Relaxed structures from a DFT study of interstitial N in a stack of amorphous SiO2 between TiN(001) electrodes with 1.7 more O per nm²

They can include metastable forms and reference structures, such as a clean host or a free molecule. Learned potentials proposed many of the starting structures, and made any amorphous part.

A periodic cell (N66O92Si44Ti65), relaxed in r2SCAN:
267
Lattice="10.79 0 0 0 10.79 0 -0.142 -1.2255 29.3194" pbc="T T T"
N 3.238 2.678 0.029
N 0.781 4.333 0.04
N 4.908 5.154 0.021
N 2.399 6.871 0.016
Ti 4.439 7.3 0.037
N 4.013 9.318 0.031
N 8.25 10.161 0.04
N 1.555 0.197 0.1
Ti 3.636 0.552 0.078
N 5.744 1.015 0.097
Ti 7.832 1.368 0.109
N 9.934 1.843 0.064
Ti 9.587 3.941 0.07
Ti 2.822 4.747 0.142
N 9.036 6.022 0.128
N 6.587 7.688 0.092
N 10.691 8.503 0.117
Ti 1.2 2.264 0.177
Ti 8.648 8.107 0.198
Ti 10.296 10.592 0.202
N 3.668 0.604 2.13
N 7.807 1.452 2.124
N 1.186 2.268 2.146
Ti 3.311 2.68 2.137
N 5.341 3.104 2.1
N 9.46 3.928 2.112
N 2.836 4.765 2.126
Ti 4.941 5.168 2.116
N 6.983 5.584 2.104
N 0.34 6.419 2.14
N 4.48 7.241 2.124
N 1.998 8.906 2.142
Ti 4.047 9.316 2.138
N 6.142 9.736 2.13
Ti 1.605 0.137 2.19
Ti 5.737 1.021 2.153
Ti 9.878 1.882 2.179
Ti 0.727 4.384 2.168
Ti 9.044 5.973 2.172
Ti 2.418 6.885 2.151
Ti 6.531 7.641 2.168
N 8.641 8.079 2.177
Ti 10.763 8.463 2.203
Ti 8.206 10.173 2.184
N 10.298 10.568 2.177
Ti 7.381 3.522 2.253
Ti 3.672 0.609 4.217
Ti 7.804 1.411 4.243
N 3.246 2.678 4.249
Ti 9.49 3.938 4.207
Ti 2.83 4.758 4.236
N 4.904 5.175 4.249
Ti 6.965 5.603 4.247
N 1.592 0.181 4.275
N 5.734 1.017 4.261
N 9.885 1.851 4.29
Ti 1.182 2.266 4.29
Ti 5.294 3.106 4.294
N 7.4 3.519 4.263
N 0.756 4.348 4.275
N 9.054 5.996 4.29
Ti 0.344 6.418 4.29
N 2.407 6.838 4.273
Ti 4.482 7.242 4.266
N 6.557 7.667 4.279
Ti 8.639 8.078 4.303
N 10.723 8.477 4.289
Ti 1.994 8.9 4.347
N 4.072 9.323 4.27
Ti 6.161 9.725 4.285
N 8.22 10.144 4.282
Ti 10.292 10.547 4.276
Ti 5.695 1.013 6.348
N 1.164 2.26 6.347
Ti 3.215 2.669 6.348
N 10.303 -0.245 6.396
Ti 1.631 0.169 6.381
N 3.668 0.616 6.424
N 7.797 1.44 6.41
Ti 9.87 1.894 6.362
N 5.324 3.111 6.384
Ti 7.447 3.546 6.366
N 9.462 3.916 6.37
Ti 0.676 4.345 6.403
N 2.823 4.756 6.4
Ti 4.94 5.196 6.38
N 6.98 5.585 6.432
Ti 9.032 5.943 6.415
N 0.334 6.395 6.449
Ti 2.424 6.83 6.394
N 4.485 7.25 6.415
Ti 6.552 7.638 6.386
N 8.64 8.051 6.409
Ti 10.722 8.438 6.389
N 2.01 8.89 6.43
Ti 4.094 9.345 6.399
N 6.152 9.732 6.407
Ti 8.202 10.148 6.383
Ti 1.245 2.254 8.347
Ti 7.733 1.415 8.445
N 3.252 2.72 8.391
Ti 5.292 3.126 8.353
N 0.706 4.269 8.442
Ti 2.851 4.745 8.426
N 6.559 7.655 8.444
Ti 8.63 8.059 8.407
Ti 10.318 10.405 8.387
N 1.602 0.164 8.476
N 5.756 1.05 8.498
N 9.941 1.813 8.468
N 7.394 3.542 8.495
N 4.886 5.179 8.518
N 2.449 6.816 8.493
Ti 4.486 7.249 8.452
N 10.711 8.442 8.548
Ti 2.017 8.904 8.451
N 4.073 9.376 8.486
N 8.26 10.154 8.466
N 9.043 5.971 8.551
Ti 0.333 6.376 8.648
Ti 6.173 9.756 8.564
Ti 3.686 0.67 8.697
Ti 6.954 5.614 8.742
Ti 9.368 3.941 9.082
N 9.268 1.921 9.749
O 6.378 9.607 10.431
O 1.044 2.061 10.53
O 0.64 6.043 10.481
O 3.558 1.358 10.56
O 6.856 5.829 10.616
O 10.478 -0.235 10.784
O 2.606 4.051 10.847
Si 10.378 1.415 10.948
O 4.206 8.044 10.893
O 1.783 8.762 10.938
O 9.35 4.234 10.991
Si 2.546 2.409 11.21
Si 1.552 5.206 11.485
Si 5.491 8.92 11.526
O 8.577 7.521 11.825
Si 2.882 7.856 11.824
Si 0.692 9.665 11.751
Si 7.199 6.617 11.955
O 2.536 6.325 12.132
O 10.009 2.057 12.365
Si 9.957 3.719 12.394
O 6.137 7.744 12.411
O 0.655 4.377 12.547
O 4.973 10.069 12.542
O 1.413 0.009 12.592
O -0.056 8.664 12.725
O 2.5 2.267 12.839
Si 9.37 7.957 13.17
O 7.311 5.683 13.28
O 3.055 8.546 13.282
Si 2.054 0.975 13.716
O 9.185 4.004 13.787
Si 4.106 9.67 13.839
O 9.701 6.583 13.962
Si 8.579 5.423 14.242
O 8.58 8.978 14.161
O 3.313 0.188 14.369
O 0.942 1.26 14.845
O 5.056 9.035 14.961
O 8.21 5.541 15.813
Si 8.74 9.297 15.757
O 10.003 -0.471 15.966
Si 0.441 0.586 16.244
O 7.242 9.743 16.31
Si 5.678 9.203 16.439
O 9.224 7.935 16.476
O 1.843 0.092 16.928
Si 9.069 6.39 16.904
O 10.468 5.602 17.117
O 4.553 -0.663 17.209
O 10.554 1.698 17.183
O 5.731 7.75 17.176
Si 3.035 -0.538 17.841
O 2.404 8.772 18.1
O 1.848 6.104 18.35
O 8.384 6.448 18.358
Si 0.484 5.23 18.483
Si 10.536 2.209 18.709
O 0.552 3.623 18.674
Si 5.606 7.318 18.738
O 6.061 5.761 18.946
Si 2.523 7.436 18.989
O 3.295 0.358 19.183
O 8.982 2.266 19.214
O 4.086 7.225 19.245
O 6.301 8.571 19.55
O 0.533 1.141 19.639
O 6.896 0.516 19.748
O 10.431 5.723 19.788
Si 8.924 6.289 19.875
O 6.64 3.171 19.953
Si 7.68 1.912 20.138
Si 6.453 4.778 20.186
O 1.846 7.735 20.435
Si 6.362 9.921 20.482
O 8.968 7.723 20.551
O 7.914 5.303 20.674
Si 3.476 0.276 20.803
O 2.439 5.193 20.946
O 10.132 -0.814 20.962
Si 0.506 0.314 21.033
O 4.842 -0.607 21.053
O 2.006 -0.264 21.316
O 5.271 5.021 21.258
O 3.684 1.661 21.645
Si 2 6.653 21.622
Si 9.008 8.966 21.552
O 7.508 9.599 21.605
O 8.194 1.707 21.675
Si 3.806 5.181 21.89
O 0.028 1.332 22.196
O 0.694 6.713 22.516
O 3.422 6.678 22.484
Si 9.36 1.677 22.81
O 3.62 4.008 22.949
O 9.495 8.435 23.003
Si 3.682 2.408 23.094
O 9.139 5.847 23.173
O 9.501 3.181 23.372
Si 10.205 7.039 23.438
O 7.092 4.105 23.705
O 5.146 2.166 23.808
O 2.33 2.063 23.934
Si 8.671 4.473 23.881
O 9.053 0.571 23.986
Si 6.123 3.159 24.634
O -0.022 7.188 24.947
O 1.784 9.204 25.044
O 3.883 0.127 25.098
Si 1.445 2.173 25.287
O 9.068 4.728 25.419
Si 9.705 0.212 25.457
O 0.322 1.025 25.458
O 0.675 3.569 25.506
O 5.133 4.147 25.463
O 4.148 8.236 25.511
O 7.136 2.412 25.65
O 6.291 6.584 25.563
Si 3.227 9.529 25.669
Si 0.568 8.42 25.828
O 10.113 9.487 25.882
Si 10.219 4.152 26.383
Si 5.796 5.257 26.416
Si 5.296 7.569 26.411
O 2.505 1.966 26.513
O 8.615 0.613 26.607
Si 3.749 0.92 26.559
Si 7.961 2.08 27.005
O 3.245 -0.566 27.225
O 5.005 1.575 27.242
O 9.397 2.946 27.19
O 4.644 6.194 27.219
O 1.24 7.966 27.219
O 6.887 4.612 27.36
O 0.001 5.213 27.404
O 5.999 8.597 27.373
N 7.382 2.116 28.644
Ti 1.73 7.709 29.051
Ti 5.116 1.832 29.162
Ti 6.841 4.481 29.259
Ti 0.199 5.233 29.261
Ti 6.065 8.521 29.273

A periodic cell (N65O92Si44Ti65), relaxed in r2SCAN:
266
Lattice="10.79 0 0 0 10.79 0 -0.142 -1.2255 29.3194" pbc="T T T"
N 3.257 2.689 0.045
N 4.922 5.159 0.038
N 2.415 6.882 0.031
N 4.03 9.327 0.044
N 1.57 0.203 0.108
Ti 3.651 0.561 0.093
N 5.76 1.025 0.108
Ti 7.85 1.378 0.121
N 9.95 1.855 0.067
Ti 9.601 3.95 0.084
N 0.798 4.345 0.054
N 9.053 6.033 0.143
Ti 4.457 7.31 0.053
N 6.602 7.699 0.109
N 10.707 8.513 0.129
N 8.267 10.169 0.055
Ti 1.212 2.276 0.189
Ti 2.839 4.758 0.158
Ti 8.661 8.117 0.21
Ti 10.315 10.602 0.21
N 3.688 0.614 2.141
N 7.825 1.465 2.135
N 5.362 3.114 2.117
N 9.478 3.939 2.135
N 2.856 4.776 2.141
Ti 4.959 5.179 2.13
N 7 5.594 2.121
N 0.359 6.431 2.149
N 4.499 7.251 2.141
N 6.16 9.748 2.146
Ti 1.626 0.143 2.2
Ti 5.757 1.035 2.158
Ti 9.894 1.893 2.183
N 1.205 2.279 2.152
Ti 3.33 2.69 2.159
Ti 0.746 4.398 2.184
Ti 9.062 5.983 2.19
Ti 2.436 6.897 2.166
Ti 6.55 7.651 2.184
N 8.658 8.092 2.189
Ti -0.008 8.473 2.215
N 2.017 8.917 2.155
Ti 4.069 9.328 2.153
Ti 8.217 10.184 2.198
N 10.315 10.579 2.183
Ti 7.397 3.531 2.265
Ti 3.689 0.622 4.219
Ti 7.838 1.425 4.245
Ti 9.506 3.943 4.235
N 1.614 0.194 4.283
N 5.756 1.028 4.285
N 9.908 1.867 4.282
Ti 1.201 2.277 4.285
N 3.266 2.689 4.267
Ti 5.324 3.112 4.332
N 7.422 3.528 4.28
N 0.779 4.361 4.283
Ti 2.859 4.77 4.253
N 4.927 5.184 4.27
Ti 6.981 5.614 4.259
N 9.072 6.011 4.303
Ti 0.364 6.432 4.292
N 2.429 6.85 4.285
Ti 4.507 7.255 4.286
N 6.574 7.681 4.301
Ti 8.645 8.094 4.317
N 10.742 8.491 4.298
N 4.092 9.338 4.288
Ti 6.172 9.743 4.305
N 8.24 10.159 4.301
Ti 10.315 10.568 4.285
Ti 2.023 8.916 4.363
N 10.323 -0.227 6.401
Ti 1.641 0.183 6.381
N 3.692 0.63 6.425
Ti 5.762 1.038 6.411
N 7.832 1.452 6.44
Ti 9.879 1.885 6.379
N 1.187 2.276 6.356
Ti 3.268 2.662 6.365
N 5.357 3.116 6.416
Ti 7.46 3.531 6.408
N 9.483 3.935 6.428
Ti 0.72 4.371 6.391
N 2.851 4.763 6.415
Ti 4.958 5.192 6.407
N 6.996 5.595 6.445
Ti 9.049 5.968 6.409
N 0.354 6.418 6.447
Ti 2.439 6.847 6.405
N 4.504 7.263 6.44
Ti 6.569 7.65 6.415
N 8.652 8.077 6.418
Ti 10.737 8.46 6.395
N 2.031 8.909 6.441
Ti 4.111 9.384 6.42
N 6.173 9.752 6.437
Ti 8.219 10.189 6.408
Ti 10.336 -0.34 8.424
N 9.948 1.869 8.438
Ti 1.122 2.25 8.391
N 3.26 2.719 8.391
Ti 5.363 3.11 8.389
N 0.753 4.312 8.415
Ti 2.86 4.721 8.44
Ti 8.643 8.074 8.411
N 1.617 0.185 8.464
N 5.757 1.061 8.538
N 7.432 3.534 8.54
N 4.905 5.183 8.544
N 9.049 6.002 8.538
N 2.453 6.827 8.513
Ti 4.495 7.251 8.477
N 6.577 7.661 8.467
N 10.726 8.458 8.529
Ti 2.034 8.929 8.464
N 4.085 9.407 8.496
N 8.281 10.161 8.494
Ti 7.978 1.427 8.627
Ti 0.387 6.423 8.642
Ti 6.158 9.817 8.595
Ti 3.632 0.714 8.77
Ti 9.429 4.041 8.842
Ti 6.942 5.63 8.793
O 6.344 9.602 10.447
O 0.807 2.046 10.475
O 0.538 6.056 10.47
O 3.346 1.324 10.567
O 10.423 -0.281 10.663
O 6.841 5.801 10.654
Si 9.91 1.389 10.752
O 9.416 3.931 10.755
O 2.466 4.009 10.81
O 4.165 8.025 10.866
O 1.755 8.765 10.879
Si 2.28 2.367 11.191
Si 1.456 5.191 11.453
Si 5.427 8.922 11.522
Si 0.62 9.67 11.662
O 8.508 7.517 11.817
Si 2.822 7.843 11.784
Si 7.132 6.631 11.986
O 2.467 6.306 12.07
O 9.931 1.949 12.317
Si 9.906 3.588 12.282
O 6.061 7.751 12.418
O 0.54 4.365 12.497
O 4.885 10.073 12.519
O 1.348 -0.049 12.564
O 10.696 8.625 12.63
O 2.313 2.254 12.822
Si 9.351 7.936 13.139
O 7.236 5.729 13.328
O 3.003 8.511 13.251
O 9.058 3.974 13.605
Si 1.927 0.936 13.688
Si 4.018 9.665 13.818
O 9.68 6.548 13.913
O 8.586 8.959 14.147
Si 8.558 5.385 14.186
O 3.213 0.177 14.338
O 0.836 1.193 14.842
O 4.976 9.039 14.944
O 8.27 5.425 15.778
Si 8.699 9.25 15.751
O 9.952 -0.526 16.029
Si 0.385 0.545 16.264
O 7.193 9.698 16.278
O 9.156 7.868 16.447
Si 5.621 9.185 16.415
O 1.803 0.078 16.939
Si 9.079 6.319 16.871
O 10.512 5.602 17.1
O 4.516 -0.67 17.202
O 10.513 1.67 17.202
O 5.667 7.734 17.164
Si 3.005 -0.54 17.847
O 2.38 8.771 18.125
O 8.388 6.348 18.325
O 1.868 6.094 18.369
Si 0.502 5.221 18.477
Si 10.532 2.207 18.718
O 0.564 3.612 18.659
Si 5.584 7.328 18.736
O 6.049 5.778 18.966
Si 2.515 7.437 19.014
O 3.282 0.359 19.185
O 8.986 2.288 19.246
O 4.079 7.25 19.287
O 6.302 8.591 19.513
O 6.896 0.531 19.75
O 0.537 1.152 19.655
O 10.441 5.707 19.781
Si 8.929 6.266 19.848
O 6.636 3.182 19.971
Si 7.677 1.924 20.154
Si 6.454 4.792 20.2
O 1.828 7.721 20.459
O 8.969 7.723 20.481
Si 6.363 9.926 20.464
O 7.919 5.31 20.682
Si 3.475 0.274 20.804
O 10.137 -0.824 20.94
O 4.845 -0.607 21.044
Si 0.505 0.308 21.037
O 2.453 5.182 20.96
O 2.007 -0.266 21.324
O 5.284 5.035 21.286
Si 9.011 8.948 21.51
Si 1.999 6.635 21.638
O 7.514 9.585 21.578
O 3.69 1.654 21.658
O 8.182 1.704 21.693
Si 3.815 5.179 21.909
O 0.017 1.307 22.213
O 0.694 6.669 22.535
O 3.417 6.672 22.506
Si 9.351 1.665 22.824
O 3.634 4.002 22.966
O 9.497 8.412 22.961
Si 3.687 2.402 23.105
O 9.129 5.838 23.186
O 9.502 3.169 23.39
Si 10.2 7.027 23.435
O 7.093 4.097 23.723
O 5.146 2.158 23.832
O 2.332 2.061 23.945
Si 8.672 4.463 23.895
O 9.042 0.568 24.008
Si 6.123 3.155 24.652
O -0.034 7.2 24.946
O 3.888 0.125 25.108
O 1.788 9.207 25.053
Si 1.446 2.173 25.296
O 9.074 4.724 25.432
Si 9.703 0.216 25.474
O 0.319 1.03 25.47
O 0.683 3.572 25.521
O 5.139 4.147 25.484
O 4.152 8.235 25.528
O 6.298 6.585 25.575
O 7.139 2.414 25.673
Si 3.23 9.528 25.68
Si 0.567 8.423 25.831
O 10.115 9.492 25.9
Si 10.227 4.156 26.396
Si 5.807 5.259 26.43
Si 5.305 7.571 26.422
O 2.506 1.962 26.523
O 8.619 0.617 26.631
Si 3.752 0.919 26.565
Si 7.969 2.088 27.024
O 3.252 -0.565 27.237
O 5.007 1.579 27.25
O 9.407 2.951 27.209
O 4.657 6.198 27.235
O 1.246 7.964 27.221
O 6.899 4.62 27.377
O 0.011 5.218 27.415
O 6.012 8.598 27.383
N 7.388 2.13 28.665
Ti 1.743 7.717 29.048
Ti 5.126 1.842 29.16
Ti 6.862 4.487 29.277
Ti 0.212 5.241 29.273
Ti 6.078 8.527 29.281
